Relaxed structures from a DFT study of Pt on Mo's site in free-standing monolayer 2H-MoTe2

They can include metastable forms and reference structures, such as a clean host or a free molecule. Learned potentials proposed many of the starting structures, and made any amorphous part.

A slab (Mo35PtTe72), relaxed in HSE06:
108
Lattice="21.0747 0 0 -10.5374 18.2512 0 0 0 20" pbc="T T F"
Te 7.053 2.026 8.23
Te 10.537 2.033 8.208
Te 14.021 2.026 8.229
Te 3.591 2.059 8.179
Te 17.484 2.059 8.178
Te -1.758 5.043 8.182
Te 1.758 5.043 8.182
Te 5.278 5.099 8.225
Te 8.787 5.083 8.211
Te 12.288 5.083 8.211
Te 15.797 5.099 8.224
Te -3.511 8.108 8.208
Te 0 8.07 8.243
Te 3.511 8.108 8.208
Te 7.031 8.127 8.208
Te 10.537 8.13 8.217
Te 14.044 8.127 8.208
Te -5.259 11.145 8.213
Te -1.75 11.137 8.206
Te 1.75 11.137 8.206
Te 5.259 11.145 8.213
Te 8.78 11.175 8.217
Te 12.295 11.175 8.217
Te -6.984 14.18 8.183
Te -3.497 14.185 8.228
Te 0 14.175 8.207
Te 3.497 14.185 8.228
Te 6.984 14.18 8.183
Te 10.537 14.235 8.227
Te -5.182 17.218 8.166
Te -1.727 17.226 8.202
Te 1.727 17.226 8.202
Te 5.182 17.218 8.165
Te -8.617 17.256 8.28
Te 8.617 17.256 8.28
Te 0 1.826 8.451
Mo 10.537 -0.001 10
Mo 3.752 0.09 10
Mo 17.323 0.09 9.999
Mo 1.901 3.07 10.001
Mo 5.292 3.064 10.001
Mo 8.801 3.056 10.001
Mo 12.273 3.056 10
Mo 15.783 3.064 10
Mo 19.174 3.07 10
Mo 0 5.996 10.001
Mo -3.485 6.094 10
Mo 3.485 6.094 10.001
Mo 7.041 6.11 10.001
Mo 10.537 6.099 10
Mo 14.034 6.111 10
Mo -1.769 9.12 10
Mo 1.77 9.12 10.001
Mo 5.269 9.12 10
Mo 8.777 9.148 10
Mo 12.298 9.148 10
Mo 15.806 9.12 10
Mo -3.499 12.148 10
Mo 3.499 12.148 10
Mo -7.006 12.182 10
Mo 0 12.151 10
Mo 7.006 12.182 10
Mo 10.537 12.195 10
Mo -8.69 15.176 10
Mo -5.269 15.217 10
Mo -1.732 15.207 10
Mo 1.732 15.207 10
Mo 5.269 15.217 9.999
Mo 8.69 15.176 9.999
Pt 10.537 17.791 10
Mo -3.47 18.211 10.001
Mo 3.47 18.211 10
Te 0 1.825 11.55
Te -8.617 17.255 11.719
Te 8.617 17.255 11.719
Te 7.053 2.026 11.772
Te 10.537 2.033 11.793
Te 14.021 2.026 11.771
Te 3.591 2.058 11.822
Te 17.484 2.058 11.821
Te -1.758 5.043 11.819
Te 1.758 5.043 11.819
Te 5.278 5.099 11.777
Te 8.787 5.084 11.79
Te 12.288 5.083 11.789
Te 15.797 5.099 11.776
Te -3.511 8.108 11.793
Te 0 8.07 11.758
Te 3.512 8.108 11.793
Te 7.031 8.128 11.793
Te 10.538 8.131 11.783
Te 14.044 8.127 11.793
Te -5.259 11.146 11.787
Te -1.75 11.137 11.795
Te 1.75 11.137 11.794
Te 5.26 11.146 11.787
Te 8.78 11.176 11.782
Te 12.295 11.176 11.782
Te -6.985 14.181 11.816
Te -3.498 14.186 11.773
Te 0 14.175 11.794
Te 3.498 14.186 11.772
Te 6.985 14.181 11.816
Te 10.537 14.235 11.772
Te -5.182 17.218 11.835
Te -1.727 17.226 11.799
Te 1.727 17.226 11.798
Te 5.182 17.218 11.834

A slab (Mo35PtTe72, net moment 2 μB), relaxed in HSE06:
108
Lattice="21.0747 0 0 -10.5374 18.2512 0 0 0 20" pbc="T T F"
Te -0.057 2.273 7.999
Te -8.601 17.064 8.001
Te 3.528 2.037 8.065
Te 7.05 2.022 8.111
Te 10.551 2.027 8.147
Te 5.277 5.094 8.11
Te 8.789 5.074 8.141
Te -1.793 5.17 8.07
Te 1.772 5.176 8.053
Te -3.528 8.133 8.147
Te 7.031 8.124 8.147
Te -0.002 8.152 8.137
Te 3.525 8.15 8.127
Te -5.257 11.129 8.147
Te -1.745 11.16 8.137
Te 1.766 11.175 8.148
Te -6.956 14.113 8.07
Te -3.479 14.174 8.138
Te 0.023 14.193 8.149
Te -5.171 17.198 8.054
Te -1.717 17.229 8.127
Te 14.045 2.012 8.177
Te 17.531 1.974 8.196
Te 12.294 5.066 8.162
Te 15.796 5.061 8.174
Te 10.534 8.113 8.162
Te 14.041 8.106 8.153
Te 12.281 11.149 8.174
Te 5.269 11.169 8.162
Te 8.765 11.157 8.177
Te 3.535 14.209 8.199
Te 7.025 14.22 8.207
Te 10.474 14.195 8.197
Te 1.77 17.23 8.162
Te 5.29 17.225 8.207
Te 8.976 17.35 8.557
Pt 0.615 0.357 9.612
Mo 1.747 3.156 9.811
Mo -6.933 18.186 9.811
Mo 10.54 0 9.937
Mo 5.271 3.044 9.865
Mo 8.781 3.038 9.919
Mo 19.224 3.196 9.884
Mo -3.503 6.111 9.934
Mo -0.003 6.094 9.891
Mo 3.505 6.109 9.896
Mo 7.021 6.086 9.918
Mo 10.534 6.081 9.942
Mo 14.044 6.092 9.949
Mo -1.764 9.144 9.93
Mo 1.766 9.142 9.924
Mo 5.27 9.128 9.937
Mo 12.298 9.116 9.949
Mo 15.797 9.12 9.944
Mo -6.996 12.162 9.934
Mo -3.5 12.151 9.93
Mo 0 12.168 9.939
Mo 12.38 15.048 9.884
Mo -5.262 15.201 9.892
Mo -1.737 15.21 9.925
Mo -3.495 18.233 9.896
Mo 12.288 3.038 9.951
Mo 15.789 3.037 9.968
Mo 8.776 9.122 9.951
Mo 3.509 12.16 9.958
Mo 7.002 12.16 9.972
Mo 10.525 12.155 9.968
Mo 1.748 15.21 9.958
Mo 5.276 15.214 10.017
Mo 3.496 18.235 9.972
Mo 8.721 15.113 10.088
Mo 6.912 18.247 10.087
Te -0.049 2.022 11.512
Te -8.814 17.198 11.511
Te 3.474 2.007 11.587
Te 7 2.023 11.677
Te 10.519 2.029 11.725
Te -1.743 5.132 11.735
Te 1.755 5.078 11.679
Te 5.252 5.051 11.676
Te 8.766 5.061 11.713
Te 12.286 5.07 11.734
Te 15.808 5.088 11.729
Te -3.512 8.127 11.728
Te 0.005 8.114 11.692
Te 3.51 8.107 11.711
Te 7.017 8.095 11.724
Te 10.534 8.104 11.734
Te 14.047 8.11 11.743
Te -5.255 11.146 11.728
Te 1.747 11.147 11.733
Te 5.252 11.131 11.748
Te 12.31 11.146 11.729
Te -1.753 11.155 11.73
Te -6.964 14.175 11.736
Te -3.508 14.199 11.692
Te -0.011 14.191 11.733
Te -5.264 17.233 11.68
Te -1.762 17.238 11.711
Te 1.729 17.234 11.749
Te 14.032 2.026 11.752
Te 17.573 2.082 11.767
Te 8.77 11.139 11.751
Te 6.968 14.135 11.844
Te 3.486 14.18 11.757
Te 10.589 14.176 11.767
Te 5.189 17.219 11.844
Te 8.545 17.1 12.001

A slab (Mo35PtTe72, net moment 4 μB), relaxed in HSE06:
108
Lattice="21.0747 0 0 -10.5374 18.2512 0 0 0 20" pbc="T T F"
Te -1.743 5.157 8.119
Te 1.742 5.157 8.119
Te -5.15 17.18 8.11
Te 5.15 17.18 8.11
Te 7.035 2.018 8.217
Te 10.537 2.033 8.2
Te 14.039 2.018 8.216
Te 5.258 5.079 8.218
Te 8.776 5.071 8.222
Te 12.298 5.071 8.222
Te 15.816 5.079 8.218
Te -3.522 8.125 8.22
Te 0 8.138 8.226
Te 3.522 8.125 8.219
Te 7.031 8.117 8.205
Te 10.537 8.115 8.212
Te 14.043 8.117 8.205
Te -5.265 11.149 8.207
Te 5.264 11.149 8.207
Te -1.751 11.156 8.203
Te 1.751 11.156 8.203
Te 8.779 11.161 8.219
Te 12.295 11.161 8.219
Te -6.981 14.182 8.199
Te -3.487 14.174 8.221
Te 0 14.184 8.2
Te 3.487 14.174 8.22
Te 6.98 14.182 8.199
Te 10.537 14.214 8.218
Te -1.732 17.231 8.214
Te 1.731 17.231 8.214
Te 3.502 2.02 8.277
Te 17.572 2.02 8.277
Te -8.648 17.244 8.279
Te 8.647 17.243 8.277
Te -0.001 1.959 8.428
Mo 10.537 0.016 10
Mo 8.792 3.029 10
Mo 12.282 3.029 10
Mo 5.308 3.06 10
Mo 15.766 3.06 10
Mo -1.789 3.292 10
Mo 1.788 3.292 10
Mo -3.476 6.091 10
Mo 0 6.091 10
Mo 3.475 6.091 10
Mo 7.014 6.103 10
Mo 10.537 6.091 10
Mo 14.06 6.103 10
Mo -1.766 9.149 10
Mo 1.765 9.149 10
Mo 5.287 9.133 10
Mo 8.78 9.128 10
Mo 12.294 9.128 10
Mo 15.787 9.133 10
Mo -3.504 12.146 10
Mo 3.503 12.146 10
Mo -7.006 12.172 10
Mo 0 12.168 10
Mo 7.006 12.172 10
Mo 10.537 12.182 10
Mo -8.718 15.163 10
Mo -5.234 15.219 10
Mo -1.732 15.198 10
Mo 1.732 15.198 10
Mo 5.233 15.218 10
Mo 8.718 15.163 10
Pt 10.536 17.932 9.999
Mo -6.738 18.148 10
Mo 6.738 18.147 10
Mo -3.501 18.217 10
Mo 3.501 18.217 10
Te 0 1.959 11.572
Te 3.502 2.02 11.723
Te 17.572 2.02 11.722
Te -8.648 17.244 11.721
Te 8.647 17.243 11.722
Te 7.035 2.018 11.784
Te 10.537 2.033 11.8
Te 14.039 2.018 11.784
Te 5.259 5.079 11.782
Te 8.776 5.071 11.778
Te 12.298 5.071 11.778
Te 15.816 5.079 11.782
Te -3.522 8.125 11.781
Te 0 8.138 11.774
Te 3.522 8.125 11.781
Te 7.031 8.117 11.795
Te 10.537 8.115 11.788
Te 14.043 8.117 11.795
Te -5.265 11.149 11.793
Te 5.264 11.149 11.793
Te -1.751 11.156 11.798
Te 1.751 11.156 11.798
Te 8.779 11.161 11.781
Te 12.295 11.161 11.781
Te -6.981 14.182 11.801
Te -3.488 14.174 11.78
Te 0 14.184 11.8
Te 3.487 14.174 11.78
Te 6.98 14.182 11.801
Te 10.537 14.214 11.782
Te -1.732 17.231 11.786
Te 1.731 17.231 11.786
Te -1.743 5.156 11.881
Te 1.742 5.157 11.881
Te -5.151 17.18 11.89
Te 5.15 17.18 11.89

A slab (Mo35PtTe72), relaxed in HSE06:
108
Lattice="21.0747 0 0 -10.5374 18.2512 0 0 0 20" pbc="T T F"
Te -1.746 5.12 8.138
Te 1.748 5.119 8.139
Te -5.16 17.193 8.131
Te 5.16 17.193 8.132
Te 3.545 2.037 8.238
Te 7.046 2.019 8.218
Te 10.538 2.032 8.204
Te 14.03 2.019 8.217
Te 17.531 2.036 8.239
Te 5.265 5.085 8.224
Te 8.78 5.075 8.218
Te 12.296 5.075 8.218
Te 15.811 5.085 8.224
Te -3.519 8.121 8.214
Te 0.001 8.113 8.237
Te 3.52 8.121 8.213
Te 7.032 8.12 8.205
Te 10.538 8.12 8.215
Te 14.044 8.12 8.204
Te -5.263 11.148 8.21
Te 5.264 11.149 8.21
Te -1.75 11.15 8.202
Te 1.751 11.15 8.203
Te 8.781 11.165 8.218
Te 12.296 11.165 8.218
Te -6.985 14.183 8.196
Te -3.492 14.179 8.223
Te 0.001 14.18 8.203
Te 3.493 14.178 8.222
Te 6.986 14.183 8.197
Te 10.538 14.218 8.218
Te -1.728 17.228 8.208
Te 1.729 17.228 8.209
Te -8.638 17.244 8.275
Te 8.639 17.244 8.274
Te 0.001 1.904 8.436
Mo 10.537 0.008 10
Mo 8.795 3.038 10
Mo 12.281 3.037 10
Mo 5.311 3.056 10
Mo 15.764 3.055 10
Mo -1.825 3.22 10
Mo 1.827 3.22 10
Mo 0.001 6.048 10
Mo -3.472 6.096 10
Mo 3.473 6.097 10
Mo 7.026 6.107 10
Mo 10.537 6.092 10
Mo 14.051 6.107 10
Mo -1.77 9.141 10
Mo 1.772 9.141 10
Mo 5.282 9.127 10
Mo 8.779 9.136 10
Mo 12.297 9.135 10
Mo 15.793 9.128 10
Mo -3.501 12.147 10
Mo 3.502 12.148 10
Mo -7.007 12.176 10
Mo 0 12.16 10
Mo 7.009 12.176 10
Mo 10.538 12.185 10
Mo -8.715 15.171 10
Mo -5.248 15.218 10
Mo -1.732 15.202 10
Mo 1.734 15.201 10
Mo 5.247 15.218 10
Mo 8.718 15.172 10
Pt 10.538 17.878 10
Mo -6.761 18.208 10
Mo -3.484 18.215 10
Mo 3.486 18.217 10
Mo 6.762 18.207 10
Te 0.001 1.904 11.564
Te -8.638 17.244 11.725
Te 8.639 17.244 11.726
Te 3.545 2.037 11.762
Te 7.046 2.019 11.782
Te 10.538 2.032 11.796
Te 14.03 2.019 11.783
Te 17.531 2.036 11.761
Te 5.265 5.085 11.776
Te 8.78 5.075 11.782
Te 12.296 5.075 11.782
Te 15.811 5.085 11.776
Te -3.519 8.121 11.786
Te 0.001 8.113 11.763
Te 3.52 8.121 11.787
Te 7.032 8.12 11.795
Te 10.538 8.12 11.785
Te 14.044 8.12 11.795
Te -5.263 11.148 11.79
Te 5.264 11.149 11.79
Te -1.75 11.15 11.798
Te 1.751 11.15 11.797
Te 8.781 11.165 11.782
Te 12.296 11.165 11.782
Te -6.985 14.183 11.804
Te -3.492 14.179 11.777
Te 0.001 14.18 11.797
Te 3.493 14.178 11.778
Te 6.986 14.183 11.803
Te 10.538 14.218 11.782
Te -1.728 17.228 11.792
Te 1.729 17.228 11.791
Te -1.746 5.12 11.862
Te 1.748 5.119 11.862
Te -5.16 17.193 11.869
Te 5.16 17.193 11.868

A slab (Mo35PtTe72, charge -1, net moment 1 μB), relaxed in r2SCAN+rVV10:
108
Lattice="21.2375 0 0 -10.6187 18.3922 0 0 0 20" pbc="T T F"
Te -0.074 2.276 8.005
Te 1.782 5.207 8.049
Te -8.647 17.188 7.977
Te -5.2 17.328 8.049
Te 3.553 2.049 8.06
Te 7.107 2.036 8.11
Te 5.318 5.131 8.111
Te 8.861 5.112 8.144
Te -1.805 5.219 8.054
Te -3.553 8.202 8.146
Te 0 8.215 8.139
Te 3.553 8.211 8.128
Te 7.088 8.19 8.15
Te -5.297 11.22 8.148
Te -1.757 11.248 8.137
Te 1.779 11.262 8.15
Te -7.006 14.222 8.073
Te -3.501 14.282 8.136
Te -1.726 17.36 8.129
Te 10.638 2.038 8.153
Te 14.16 2.019 8.191
Te 17.664 1.981 8.213
Te 12.397 5.102 8.168
Te 15.929 5.1 8.179
Te 10.62 8.178 8.165
Te 14.153 8.171 8.158
Te 12.374 11.243 8.178
Te 5.312 11.259 8.168
Te 8.839 11.252 8.184
Te 0.024 14.301 8.152
Te 3.557 14.314 8.204
Te 7.086 14.343 8.232
Te 10.55 14.326 8.208
Te 5.32 17.349 8.215
Te 1.782 17.358 8.168
Te 9.061 17.516 8.585
Pt 0.67 0.354 9.608
Mo 1.757 3.176 9.812
Mo -6.976 18.319 9.809
Mo 5.313 3.063 9.868
Mo 8.85 3.059 9.927
Mo -1.874 3.263 9.892
Mo -0.001 6.141 9.895
Mo 7.078 6.133 9.925
Mo -3.517 6.172 9.942
Mo 3.53 6.152 9.9
Mo -1.778 9.221 9.936
Mo 1.782 9.215 9.931
Mo 5.311 9.198 9.945
Mo -3.525 12.247 9.938
Mo -7.048 12.257 9.944
Mo -0.001 12.26 9.948
Mo -8.756 15.168 9.891
Mo -5.293 15.319 9.897
Mo -1.751 15.326 9.934
Mo -3.516 18.372 9.903
Mo 0.001 18.386 9.949
Mo 12.383 3.059 9.964
Mo 15.911 3.066 9.981
Mo 10.62 6.129 9.951
Mo 14.158 6.142 9.959
Mo 8.848 9.196 9.961
Mo 12.394 9.192 9.958
Mo 15.922 9.199 9.952
Mo 3.532 12.252 9.97
Mo 7.059 12.254 9.985
Mo 10.611 12.261 9.982
Mo 1.756 15.323 9.972
Mo 5.303 15.32 10.035
Mo 3.512 18.358 9.99
Mo 8.799 15.258 10.118
Mo 6.954 18.367 10.099
Te -0.072 2.008 11.488
Te -8.87 17.329 11.518
Te 3.497 2.017 11.592
Te 7.053 2.037 11.688
Te 10.602 2.042 11.741
Te 1.764 5.106 11.689
Te 5.291 5.086 11.685
Te 8.836 5.1 11.726
Te 12.388 5.109 11.749
Te 15.942 5.131 11.742
Te -3.536 8.197 11.743
Te 0.006 8.176 11.702
Te 3.537 8.164 11.722
Te 7.073 8.158 11.737
Te 10.619 8.169 11.749
Te -5.293 11.236 11.744
Te -1.766 11.242 11.746
Te 1.758 11.229 11.75
Te 12.408 11.238 11.745
Te -7.012 14.287 11.747
Te -3.533 14.307 11.708
Te -5.3 17.366 11.691
Te -1.777 17.369 11.728
Te 14.146 2.038 11.767
Te 17.713 2.095 11.77
Te -1.754 5.183 11.761
Te 14.16 8.176 11.756
Te 5.292 11.216 11.765
Te 8.844 11.23 11.768
Te -0.015 14.296 11.75
Te 3.504 14.282 11.781
Te 10.675 14.298 11.79
Te 1.735 17.361 11.773
Te 7.021 14.245 11.86
Te 5.221 17.343 11.87
Te 8.628 17.248 12.023

A slab (Mo35PtTe72, charge -1, net moment 3 μB), relaxed in r2SCAN+rVV10:
108
Lattice="21.2375 0 0 -10.6187 18.3922 0 0 0 20" pbc="T T F"
Te 3.563 2.054 8.036
Te -0.05 2.278 7.982
Te 1.783 5.223 8.036
Te -1.796 5.254 8.008
Te -8.664 17.196 7.956
Te -5.213 17.336 8.038
Te 7.114 2.041 8.093
Te 10.647 2.04 8.134
Te 5.323 5.136 8.092
Te 8.869 5.114 8.126
Te -3.556 8.206 8.14
Te 0.003 8.236 8.115
Te 3.556 8.22 8.111
Te 7.092 8.191 8.138
Te 14.156 8.168 8.143
Te -5.303 11.225 8.133
Te -1.763 11.256 8.121
Te 1.776 11.269 8.137
Te -7.018 14.229 8.063
Te -3.509 14.288 8.122
Te 0.018 14.305 8.137
Te -1.731 17.363 8.111
Te 14.183 2.013 8.175
Te 12.41 5.097 8.159
Te 15.941 5.089 8.157
Te 10.624 8.176 8.151
Te 12.373 11.241 8.169
Te 5.311 11.259 8.156
Te 8.837 11.25 8.172
Te 3.548 14.306 8.191
Te 7.072 14.334 8.225
Te 10.545 14.324 8.194
Te 5.302 17.32 8.17
Te 1.782 17.36 8.163
Te 17.719 1.945 8.251
Te 9.037 17.493 8.582
Pt 0.652 0.349 9.597
Mo 5.319 3.067 9.849
Mo 1.779 3.18 9.788
Mo -6.993 18.335 9.793
Mo 10.614 0.001 9.933
Mo 12.399 3.046 9.949
Mo 8.862 3.062 9.909
Mo -1.797 3.33 9.862
Mo 7.084 6.131 9.908
Mo 10.626 6.128 9.937
Mo 14.179 6.138 9.945
Mo -3.513 6.157 9.923
Mo -0.012 6.17 9.875
Mo 3.538 6.163 9.881
Mo -1.771 9.23 9.92
Mo 1.782 9.221 9.915
Mo 5.311 9.201 9.932
Mo 8.854 9.196 9.949
Mo 12.398 9.185 9.946
Mo 15.915 9.205 9.938
Mo -7.052 12.263 9.931
Mo -3.531 12.251 9.923
Mo -0.008 12.266 9.934
Mo 12.468 15.182 9.878
Mo -5.302 15.324 9.882
Mo -1.756 15.331 9.918
Mo -3.519 18.377 9.884
Mo 15.924 3.068 9.968
Mo 3.529 12.249 9.959
Mo 7.056 12.246 9.977
Mo 10.606 12.26 9.97
Mo 1.751 15.317 9.96
Mo 5.282 15.319 10.029
Mo 3.53 18.356 9.977
Mo 8.79 15.242 10.104
Mo 6.903 18.261 10.096
Te -0.054 2.021 11.476
Te -8.88 17.337 11.515
Te 3.504 2.028 11.579
Te 7.059 2.042 11.669
Te 10.61 2.044 11.727
Te 17.779 2.056 11.702
Te 1.765 5.118 11.66
Te 5.294 5.09 11.667
Te 8.843 5.099 11.71
Te 12.401 5.103 11.728
Te 15.958 5.121 11.735
Te -3.536 8.196 11.717
Te 0.009 8.191 11.69
Te 3.537 8.167 11.708
Te 7.076 8.156 11.721
Te 10.624 8.164 11.737
Te 14.165 8.171 11.745
Te -5.297 11.241 11.731
Te -1.772 11.248 11.732
Te 1.751 11.232 11.736
Te 12.407 11.235 11.731
Te -7.022 14.295 11.73
Te -3.541 14.314 11.693
Te -0.024 14.3 11.738
Te -5.31 17.377 11.669
Te -1.783 17.374 11.712
Te 14.168 2.034 11.755
Te -1.742 5.205 11.763
Te 5.289 11.212 11.757
Te 8.845 11.227 11.76
Te 3.491 14.273 11.774
Te 10.673 14.299 11.777
Te 1.732 17.364 11.751
Te 7.013 14.241 11.851
Te 5.186 17.316 11.895
Te 8.607 17.223 12.044

A slab (Mo35PtTe72, charge -1, net moment 1 μB), relaxed in r2SCAN+rVV10:
108
Lattice="21.2375 0 0 -10.6187 18.3922 0 0 0 20" pbc="T T F"
Te 3.548 2.05 8.115
Te -0.052 2.299 8.051
Te 1.787 5.223 8.103
Te -1.794 5.256 8.07
Te -7.006 14.225 8.108
Te -8.708 17.197 8.085
Te -5.23 17.337 8.103
Te 7.101 2.038 8.16
Te 10.638 2.041 8.185
Te 14.177 2.017 8.223
Te 5.316 5.13 8.155
Te 8.861 5.111 8.183
Te 12.404 5.097 8.207
Te 15.94 5.094 8.204
Te -3.548 8.206 8.187
Te 0.007 8.232 8.171
Te 3.554 8.215 8.168
Te 7.086 8.184 8.19
Te 10.621 8.176 8.2
Te 14.159 8.167 8.19
Te -5.29 11.22 8.177
Te 5.306 11.249 8.204
Te 8.83 11.245 8.231
Te 12.387 11.237 8.218
Te -1.755 11.256 8.174
Te 1.776 11.266 8.189
Te -3.508 14.291 8.184
Te 0.02 14.307 8.187
Te 3.553 14.307 8.25
Te 10.556 14.293 8.242
Te 5.306 17.326 8.208
Te -1.737 17.365 8.172
Te 1.785 17.366 8.22
Te 17.721 1.96 8.289
Te 7.062 14.321 8.25
Te 9.058 17.48 8.656
Pt 0.622 0.393 9.699
Mo 5.309 3.068 9.919
Mo 1.769 3.192 9.867
Mo -1.813 3.335 9.927
Mo -0.01 6.17 9.937
Mo 3.538 6.165 9.946
Mo 12.492 15.133 9.944
Mo -5.304 15.324 9.945
Mo -6.993 18.332 9.875
Mo -3.528 18.372 9.948
Mo 10.614 0.007 9.988
Mo 12.392 3.047 9.998
Mo 8.858 3.06 9.968
Mo 15.921 3.069 10.011
Mo 7.078 6.128 9.967
Mo 10.623 6.127 9.986
Mo 14.177 6.135 9.991
Mo -3.514 6.162 9.975
Mo -5.313 9.201 9.985
Mo -1.767 9.228 9.973
Mo 1.782 9.221 9.972
Mo 5.309 9.197 9.986
Mo 8.847 9.183 9.999
Mo 12.4 9.179 9.992
Mo -3.525 12.244 9.976
Mo 3.531 12.241 10.011
Mo 10.616 12.242 10.017
Mo -7.026 12.255 9.98
Mo -0.001 12.27 9.987
Mo 7.034 12.252 10.028
Mo -1.746 15.33 9.975
Mo 1.752 15.32 10.011
Mo 3.549 18.361 10.028
Mo 8.775 15.187 10.133
Mo 5.299 15.333 10.07
Mo 6.896 18.287 10.131
Te -0.058 2.086 11.578
Te -8.891 17.315 11.565
Te 3.499 2.029 11.654
Te 7.056 2.04 11.731
Te 1.767 5.136 11.731
Te 5.294 5.092 11.734
Te 0.009 8.195 11.749
Te -3.535 14.309 11.745
Te -5.311 17.367 11.743
Te 10.608 2.046 11.784
Te 14.165 2.041 11.803
Te 17.76 2.071 11.761
Te 8.842 5.1 11.765
Te 12.398 5.105 11.777
Te 15.952 5.123 11.781
Te -1.75 5.219 11.821
Te -3.534 8.198 11.771
Te 3.537 8.173 11.768
Te 7.074 8.155 11.778
Te 10.624 8.165 11.786
Te 14.167 8.17 11.789
Te -5.286 11.231 11.785
Te -1.765 11.248 11.783
Te 1.753 11.235 11.791
Te 5.285 11.206 11.811
Te 8.841 11.221 11.798
Te 12.419 11.228 11.775
Te -7.008 14.274 11.802
Te -0.016 14.301 11.795
Te 3.501 14.278 11.813
Te 10.673 14.266 11.823
Te -1.781 17.373 11.769
Te 1.739 17.369 11.797
Te 7.003 14.226 11.907
Te 8.653 17.237 11.942
Te 5.199 17.323 11.949

A slab (Mo35PtTe72, charge -1, net moment 1 μB), relaxed in r2SCAN+rVV10:
108
Lattice="21.2375 0 0 -10.6187 18.3922 0 0 0 20" pbc="T T F"
Te -1.763 5.197 8.127
Te 1.76 5.171 8.149
Te -5.235 17.334 8.142
Te 5.221 17.322 8.127
Te 3.554 2.05 8.213
Te 7.088 2.031 8.219
Te 10.623 2.044 8.201
Te 14.161 2.032 8.212
Te 17.715 2.034 8.246
Te 5.299 5.118 8.219
Te 8.848 5.108 8.209
Te 12.397 5.106 8.213
Te 15.947 5.116 8.22
Te -3.543 8.2 8.205
Te 0.002 8.197 8.225
Te 3.543 8.191 8.202
Te 7.082 8.176 8.204
Te 10.621 8.176 8.209
Te 14.16 8.176 8.201
Te -5.298 11.236 8.2
Te -1.763 11.248 8.194
Te 1.764 11.246 8.197
Te 5.302 11.233 8.203
Te 8.845 11.244 8.212
Te 12.398 11.246 8.219
Te -7.03 14.283 8.168
Te -3.524 14.297 8.222
Te -0.001 14.297 8.195
Te 3.519 14.29 8.216
Te 7.03 14.283 8.178
Te 10.62 14.31 8.206
Te -1.749 17.363 8.198
Te 1.75 17.364 8.206
Te 8.743 17.346 8.282
Te -8.782 17.368 8.322
Te -0.012 2.034 8.388
Mo 10.614 0.003 10
Mo 5.322 3.069 10
Mo 8.863 3.061 10
Mo 12.387 3.054 10
Mo 15.917 3.066 10
Mo 1.864 3.234 10
Mo -1.823 3.295 10
Mo -0.01 6.13 10
Mo 7.081 6.141 10
Mo 10.62 6.131 10
Mo 14.167 6.144 10
Mo -3.497 6.167 10
Mo 3.504 6.161 10
Mo -5.316 9.205 10
Mo -1.78 9.227 10
Mo 1.785 9.222 10
Mo 5.313 9.198 10
Mo 8.847 9.197 10
Mo 12.396 9.193 10
Mo -3.527 12.244 10
Mo 3.529 12.244 10
Mo -7.043 12.274 10
Mo -0.001 12.264 10
Mo 7.055 12.265 10
Mo 10.616 12.267 10
Mo -8.769 15.208 10
Mo 8.78 15.214 10
Mo -5.306 15.334 10
Mo -1.744 15.328 10
Mo 1.746 15.32 10
Mo 5.289 15.332 10
Pt 10.575 18.234 10
Mo -3.519 18.346 10
Mo 6.841 18.323 10
Mo -6.858 18.378 10
Mo 3.53 18.354 10
Te -0.012 2.034 11.612
Te 8.743 17.346 11.718
Te -8.782 17.368 11.678
Te 3.555 2.05 11.787
Te 7.088 2.031 11.781
Te 10.622 2.044 11.799
Te 14.161 2.031 11.788
Te 17.715 2.034 11.754
Te 5.299 5.118 11.781
Te 8.848 5.107 11.791
Te 12.397 5.106 11.786
Te 15.947 5.116 11.779
Te -3.543 8.2 11.795
Te 0.002 8.197 11.775
Te 3.543 8.191 11.798
Te 7.082 8.176 11.796
Te 10.621 8.176 11.791
Te 14.16 8.176 11.799
Te -5.298 11.236 11.8
Te -1.763 11.248 11.806
Te 1.764 11.246 11.803
Te 5.302 11.233 11.797
Te 8.845 11.244 11.788
Te 12.398 11.246 11.781
Te -7.03 14.283 11.832
Te -3.524 14.297 11.778
Te -0.001 14.297 11.804
Te 3.519 14.29 11.784
Te 7.03 14.283 11.822
Te 10.62 14.31 11.794
Te -1.749 17.363 11.802
Te 1.75 17.364 11.794
Te -1.763 5.197 11.873
Te 1.76 5.171 11.851
Te -5.235 17.334 11.858
Te 5.22 17.322 11.873
